Relaxed structures: InP/In0.75Ga0.25As0.5P0.5 on InP(001)

Each layer is strained to the substrate's lattice, and an alloy is one quasirandom cell.

A superlattice of the two layers (As12Ga6In42P36), relaxed in r2SCAN:
96
Lattice="8.3226 0 0 0 8.3226 0 0 0 35.2421" pbc="T T T"
In 8.287 0.026 0.74
In 8.299 4.133 0.711
In 4.195 0.063 0.769
In 4.184 4.098 0.773
P 2.072 0.03 2.188
P 2.065 4.13 2.19
P 6.258 4.149 2.241
P 6.249 0.012 2.259
In 2.078 6.242 3.641
In 2.068 2.079 3.702
In 6.253 2.085 3.727
In 6.243 6.237 3.7
P 4.146 6.241 5.146
P 0.006 2.079 5.19
P 4.154 2.08 5.168
P 0.014 6.242 5.15
In 0.004 4.171 6.638
In 4.155 4.166 6.631
In 0.004 8.312 6.641
In 4.156 8.317 6.634
P 2.081 4.162 8.107
P 6.24 4.163 8.101
P 2.08 8.32 8.114
P 6.241 8.319 8.108
In 2.077 2.084 9.579
In 6.243 2.083 9.58
In 2.078 6.237 9.579
In 6.243 6.238 9.58
P 4.157 2.083 11.049
P 4.158 6.238 11.041
P 0.002 2.091 11.061
P 0.001 6.23 11.054
In 4.155 4.167 12.518
In 0.009 8.317 12.511
In 4.15 8.316 12.508
In 0.004 4.165 12.555
P 2.1 4.176 14.027
P 6.221 4.168 14.003
P 2.08 8.306 13.995
P 6.24 8.315 13.955
In 6.218 2.057 15.431
In 2.102 2.066 15.458
In 2.098 6.256 15.52
In 6.225 6.265 15.457
P 8.309 2.085 16.868
P 8.291 6.231 16.939
P 4.173 1.983 16.952
P 4.194 6.343 17.005
Ga 4.19 0.027 18.328
In 8.292 0.029 18.354
In 4.216 4.139 18.351
In 8.253 4.123 18.382
As 2.19 0.016 19.75
As 2.088 4.157 19.835
As 6.129 0.111 19.856
P 6.217 4.048 19.918
Ga 6.187 2.124 21.332
In 6.217 6.208 21.279
In 2.111 6.269 21.334
In 2.133 2.066 21.366
P 8.209 2.087 22.623
P 8.309 6.238 22.706
P 4.27 2.099 22.819
As 4.185 6.233 22.921
In 8.255 0.021 24.104
In 8.308 4.142 24.148
Ga 4.235 0.078 24.158
Ga 4.188 4.092 24.208
As 2.17 0.031 25.506
P 6.152 0.02 25.54
P 2.187 4.132 25.528
P 6.145 4.146 25.558
In 6.221 2.072 27.038
In 2.154 6.209 27.033
In 6.178 6.254 26.993
In 2.097 2.114 27.08
P 8.305 2.098 28.479
As 8.303 6.216 28.503
As 4.176 2.004 28.663
As 4.195 6.322 28.695
In 8.302 0.057 29.984
In 8.245 4.091 30.047
Ga 4.188 0.023 30.105
In 4.231 4.143 30.164
As 2.147 0.019 31.465
As 6.184 0.107 31.56
As 2.042 4.15 31.561
P 6.274 4.042 31.673
In 6.284 6.222 33.012
In 2.036 6.271 33.05
In 2.089 2.06 33.096
Ga 6.238 2.097 33.064
P 8.212 2.063 34.438
P 4.274 2.083 34.453
As 4.171 6.24 34.536
P 8.31 6.256 34.538
